Relaxed structures: Fm-3m Pt(111) on I4/mmm Bi2O2Se(101)

15 cells of Pt(111) on 4 of Bi2O2Se(101), with [10-1] along [13-1]; the film is strained by +4.0% and −4.8% in the plane and +0.5% along its normal. The learned potential PET-MAD placed the film on the substrate, for up to three pairs of terminations. DFT then relaxed up to 6 Å on each side of the interface, with the rest of the substrate held and the rest of the film rigid, and the same atoms of each slab alone.

The interface (Bi48O48Pt90Se24), relaxed in r2SCAN+rVV10:
210
Lattice="-5.8267 6.4131 0 -9.7112 -6.4131 0 0 0 48" pbc="T T F"
Bi -9.727 -5.056 6.665
Bi -11.669 1.358 6.665
Bi -7.784 1.358 6.665
Bi -3.9 1.358 6.665
O -11.655 -3.82 6.841
O -7.77 -3.82 6.841
O -9.713 2.593 6.841
O -5.828 2.593 6.841
Se -13.59 -0.577 7.765
Se -9.706 -0.577 7.765
Se -5.821 -0.577 7.765
Se -1.937 -0.577 7.765
O -9.712 -4.182 8.644
O -11.654 2.232 8.644
O -7.77 2.232 8.644
O -3.885 2.232 8.644
Bi -11.656 -2.987 8.854
Bi -7.772 -2.987 8.854
Bi -9.714 3.426 8.854
Bi -5.829 3.426 8.854
Bi -9.712 -5.953 10.239
Bi -11.654 0.46 10.239
Bi -7.77 0.46 10.239
Bi -3.885 0.46 10.239
O -7.769 -4.659 10.524
O -9.711 1.754 10.524
O -5.827 1.754 10.524
O -1.942 1.754 10.524
Se -13.596 -1.707 11.445
Se -9.711 -1.707 11.445
Se -5.827 -1.707 11.445
Se -7.769 4.706 11.445
O -9.711 -5.208 12.371
O -11.653 1.205 12.371
O -7.769 1.205 12.371
O -3.884 1.205 12.371
Bi -11.653 -4.006 12.753
Bi -7.769 -4.006 12.753
Bi -9.711 2.407 12.753
Bi -5.827 2.407 12.753
Bi -11.653 -0.585 13.84
Bi -7.769 -0.585 13.84
Bi -3.884 -0.585 13.84
Bi -5.827 5.828 13.84
O -13.596 0.617 14.222
O -9.711 0.617 14.222
O -5.827 0.617 14.222
O -1.942 0.617 14.222
Se -9.711 -2.884 15.147
Se -5.827 -2.884 15.147
Se -7.769 3.529 15.147
Se -3.884 3.529 15.147
O -9.711 -6.385 16.073
O -11.653 0.029 16.073
O -7.769 0.029 16.073
O -3.884 0.029 16.073
Bi -13.596 1.231 16.455
Bi -9.711 1.231 16.455
Bi -5.827 1.231 16.455
Bi -1.942 1.231 16.455
Bi -11.653 -1.762 17.542
Bi -7.769 -1.762 17.542
Bi -3.884 -1.762 17.542
Bi -5.827 4.652 17.542
O -13.596 -0.56 17.924
O -9.711 -0.56 17.924
O -5.827 -0.56 17.924
O -1.942 -0.56 17.924
Se -9.711 -4.06 18.849
Se -11.653 2.353 18.849
Se -7.769 2.353 18.849
Se -3.884 2.353 18.849
O -11.653 -1.148 19.775
O -7.769 -1.148 19.775
O -3.884 -1.148 19.775
O -5.827 5.265 19.775
Bi -13.596 0.054 20.157
Bi -9.711 0.054 20.157
Bi -5.827 0.054 20.157
Bi -1.942 0.054 20.157
Bi -11.653 -2.938 21.244
Bi -7.769 -2.938 21.244
Bi -9.711 3.475 21.244
Bi -5.827 3.475 21.244
O -13.596 -1.736 21.626
O -9.711 -1.736 21.626
O -5.827 -1.736 21.626
O -7.769 4.677 21.626
Se -9.736 -5.301 22.53
Se -7.749 1.16 22.49
Se -3.855 1.172 22.508
Se -11.659 1.181 22.574
O -7.79 -2.206 23.364
O -5.817 4.188 23.422
O -3.948 -2.292 23.521
O -11.61 -2.214 23.477
Bi -13.623 -0.998 23.726
Bi -9.609 -0.987 23.721
Bi -5.972 -1.08 23.784
Bi -1.871 -1.022 23.769
Bi -5.804 2.424 25.013
Bi -11.596 -3.805 25.052
Bi -9.774 2.721 25.187
O -7.659 3.529 25.203
O -3.868 3.656 25.2
O -9.639 -2.738 25.268
O -6.098 -2.797 25.386
Bi -7.865 -4.072 25.565
Se -7.67 0.209 26.241
Se -0.179 0.04 26.277
O -3.882 -2.084 26.613
O -11.632 -2.904 27.036
O -5.676 3.077 27.078
Se -11.815 0.73 27.298
Bi -13.632 -1.89 27.433
Bi -9.829 -1.597 27.429
Bi -7.497 4.329 27.522
O -8.091 -3.083 27.553
Bi -5.922 -1.762 27.568
Se -3.431 0.843 28.237
Pt -12.048 0.896 29.724
Pt -8.102 -3.427 29.773
Pt -4.782 -0.326 29.904
Pt -1.923 -0.013 29.916
Pt -14.804 0.476 29.929
Pt -10.858 -3.843 30.021
Pt -5.408 -2.976 29.979
Pt -7.502 -0.75 30.018
Pt -9.347 1.296 29.991
Pt -6.712 1.793 30.023
Pt -4.009 2.302 30.031
Pt -5.866 4.351 30.03
Pt -12.853 -1.614 30.093
Pt -10.17 -1.247 30.079
Pt -8.574 3.828 30.055
Pt -7.712 -4.872 32.106
Pt -6.983 -2.307 32.215
Pt -10.839 1.96 32.247
Pt -10.448 -5.33 32.281
Pt -12.366 -3.161 32.313
Pt -9.646 -2.782 32.27
Pt -4.281 -1.861 32.259
Pt -14.366 -1.005 32.33
Pt -11.656 -0.558 32.314
Pt -8.928 -0.18 32.346
Pt -6.178 0.247 32.283
Pt -3.454 0.692 32.288
Pt -5.391 2.823 32.312
Pt -7.376 4.957 32.291
Pt -8.123 2.375 32.355
Pt -9.208 -4.282 34.524
Pt -6.521 -3.843 34.463
Pt -11.155 -2.127 34.547
Pt -8.451 -1.72 34.533
Pt -5.744 -1.288 34.527
Pt -3.032 -0.854 34.531
Pt -13.127 0.037 34.539
Pt -4.951 1.282 34.546
Pt -2.223 1.714 34.549
Pt -9.634 3.005 34.538
Pt -4.165 3.862 34.545
Pt -6.143 5.995 34.547
Pt -10.403 0.449 34.561
Pt -7.667 0.849 34.567
Pt -6.897 3.429 34.558
Pt -10.732 -3.68 36.786
Pt -8.013 -3.253 36.786
Pt -5.293 -2.825 36.786
Pt -12.674 -1.542 36.786
Pt -9.955 -1.115 36.786
Pt -7.236 -0.687 36.786
Pt -4.516 -0.26 36.786
Pt -1.797 0.168 36.786
Pt -14.616 0.595 36.786
Pt -11.897 1.023 36.786
Pt -9.178 1.45 36.786
Pt -6.459 1.878 36.786
Pt -3.74 2.306 36.786
Pt -8.401 4.016 36.786
Pt -5.682 4.443 36.786
Pt -10.299 -5.211 39.039
Pt -7.579 -4.783 39.039
Pt -12.241 -3.073 39.039
Pt -9.522 -2.646 39.039
Pt -6.802 -2.218 39.039
Pt -4.083 -1.791 39.039
Pt -14.183 -0.936 39.039
Pt -11.464 -0.508 39.039
Pt -8.745 -0.08 39.039
Pt -6.026 0.347 39.039
Pt -3.306 0.775 39.039
Pt -10.687 2.057 39.039
Pt -7.968 2.485 39.039
Pt -5.249 2.912 39.039
Pt -7.191 5.05 39.039
Pt -9.088 -4.173 41.327
Pt -6.369 -3.746 41.327
Pt -11.03 -2.035 41.327
Pt -8.311 -1.608 41.327
Pt -5.592 -1.18 41.327
Pt -2.872 -0.753 41.327
Pt -12.972 0.102 41.327
Pt -10.253 0.53 41.327
Pt -7.534 0.957 41.327
Pt -4.815 1.385 41.327
Pt -2.096 1.812 41.327
Pt -9.476 3.095 41.327
Pt -6.757 3.523 41.327
Pt -4.038 3.95 41.327
Pt -5.98 6.088 41.327

The strained slab of Fm-3m Pt(111) alone (Pt90), relaxed in r2SCAN+rVV10:
90
Lattice="-5.8267 6.4131 0 -9.7112 -6.4131 0 0 0 25.6" pbc="T T F"
Pt -9.006 -5.904 7.136
Pt -10.942 -3.766 7.134
Pt -8.225 -3.339 7.136
Pt -5.504 -2.912 7.137
Pt -12.891 -1.627 7.133
Pt -10.172 -1.2 7.138
Pt -7.451 -0.772 7.137
Pt -4.733 -0.346 7.134
Pt -2.017 0.084 7.135
Pt -12.112 0.938 7.136
Pt -9.39 1.364 7.136
Pt -6.671 1.792 7.135
Pt -3.948 2.216 7.133
Pt -8.611 3.928 7.134
Pt -5.895 4.357 7.135
Pt -10.49 -5.287 9.425
Pt -7.771 -4.859 9.427
Pt -12.432 -3.149 9.422
Pt -9.712 -2.722 9.425
Pt -6.991 -2.295 9.425
Pt -4.271 -1.867 9.423
Pt -14.373 -1.012 9.424
Pt -11.654 -0.584 9.425
Pt -8.936 -0.156 9.426
Pt -6.217 0.27 9.424
Pt -3.498 0.698 9.425
Pt -10.878 1.981 9.426
Pt -8.157 2.41 9.424
Pt -5.439 2.836 9.422
Pt -7.38 4.975 9.422
Pt -9.259 -4.241 11.676
Pt -6.538 -3.814 11.676
Pt -11.2 -2.105 11.674
Pt -8.48 -1.676 11.674
Pt -5.761 -1.249 11.674
Pt -3.041 -0.822 11.674
Pt -13.14 0.033 11.675
Pt -10.421 0.461 11.675
Pt -7.702 0.889 11.674
Pt -4.984 1.316 11.674
Pt -2.266 1.744 11.674
Pt -9.645 3.027 11.674
Pt -6.927 3.455 11.674
Pt -4.208 3.882 11.674
Pt -6.149 6.02 11.674
Pt -8.804 -5.764 13.927
Pt -10.746 -3.627 13.927
Pt -8.027 -3.199 13.927
Pt -5.308 -2.772 13.927
Pt -12.688 -1.489 13.927
Pt -9.969 -1.062 13.927
Pt -7.25 -0.634 13.927
Pt -4.531 -0.206 13.927
Pt -1.811 0.221 13.927
Pt -11.911 1.076 13.927
Pt -9.192 1.504 13.927
Pt -6.473 1.931 13.927
Pt -3.754 2.359 13.927
Pt -8.415 4.069 13.927
Pt -5.696 4.497 13.927
Pt -10.313 -5.158 16.18
Pt -7.593 -4.73 16.18
Pt -12.255 -3.02 16.18
Pt -9.536 -2.592 16.18
Pt -6.817 -2.165 16.18
Pt -4.098 -1.737 16.18
Pt -14.197 -0.882 16.18
Pt -11.478 -0.455 16.18
Pt -8.759 -0.027 16.18
Pt -6.04 0.4 16.18
Pt -3.321 0.828 16.18
Pt -10.701 2.111 16.18
Pt -7.982 2.538 16.18
Pt -5.263 2.966 16.18
Pt -7.205 5.103 16.18
Pt -9.102 -4.12 18.467
Pt -6.383 -3.692 18.467
Pt -11.044 -1.982 18.467
Pt -8.325 -1.555 18.467
Pt -5.606 -1.127 18.467
Pt -2.887 -0.7 18.467
Pt -12.986 0.156 18.467
Pt -10.267 0.583 18.467
Pt -7.548 1.011 18.467
Pt -4.829 1.438 18.467
Pt -2.11 1.866 18.467
Pt -9.49 3.148 18.467
Pt -6.771 3.576 18.467
Pt -4.052 4.003 18.467
Pt -5.994 6.141 18.467
